Sc4Tl3InSe8 (R-3m)

Sc4Tl3InSe8 was built from ScInSe2 (R-3m; itself a constructed crystal) by replacing 75% of the In by Tl in an ordered pattern.

Method
We optimised the atoms and lattice with plane-wave HSE06 in our DFT code, keeping the symmetry. We then ran G0W0@r2SCAN (VASP) on the result.

Computing times, on virtual CPUs of a shared AMD EPYC server
Method | k-points | One run
HSE06 (our DFT code) | 4×4×4 | 71 s on 8 CPUs
HSE06 (VASP) | 2×2×2 | not given
r2SCAN (our DFT code) | 4×4×4 | 92 s on 1 CPU
r2SCANh+SOC (our DFT code) | 2×2×2 | 2.7 min on 8 CPUs
G0W0@r2SCAN (VASP) | 2×2×2 | not given
evGW@r2SCAN (VASP) | 2×2×2 | not given
One run is the wall time to compute the 16-atom cell from scratch, at fixed geometry with those k-points, plus any analysis of its bands, orbitals and charges, which differs between methods. Semilocal runs correct the energies, forces and stresses of HSE06 (VASP) and r2SCANh+SOC (our DFT code) for a coarse k-mesh, and a single run's time leaves them out.

The G0W0@r2SCAN gap is rough, as its basis and k-mesh aren't fully converged. Spin-orbit coupling is left out of the properties listed below, though the crystal holds Tl.

Structure
The crystal is trigonal (R-3m). Its primitive cell in fractional coordinates:
a, b, c = 7.906, 7.906, 8.962 Å; α, β, γ = 116.18°, 116.18°, 60°
Sc 0 0 0
Sc 0 0.5 0
Sc 0.5 0 0
Sc 0.5 0.5 0
Se 0.2688 0.7688 0.8065
Se 0.2696 0.2681 0.8058
Se 0.7681 0.7696 0.8058
Se 0.7681 0.2681 0.8058
Se 0.7304 0.7319 0.1942
Se 0.7312 0.2312 0.1935
Se 0.2319 0.7319 0.1942
Se 0.2319 0.2304 0.1942
Tl 0 0 0.5
Tl 0 0.5 0.5
Tl 0.5 0.5 0.5
In 0.5 0 0.5

Properties
Property | Method and value
Band gap (eV) | HSE06 gives 0.88, G0W0@r2SCAN gives 0.98
Formation energy (eV/atom) | HSE06 gives −1.411
Volume per atom (Å³) | HSE06 gives 26.09

In HSE06 the gap is indirect; the valence edge is mainly Se p. evGW@r2SCAN tends to overestimate gaps. The self-consistent evGW@r2SCAN in the program VASP gives a band gap of 1.01 eV. PBEsol in our DFT code disagrees on the band gap, giving 0.17 eV. Local-orbital LDA in the program SIESTA disagrees on the band gap, giving 0.44 eV.

Stability
At 0 K, PBEsol in our DFT code finds no imaginary vibration at the zone centre, though the machine-learned potential MACE-MPA-0 finds a vibration that is very soft or unstable.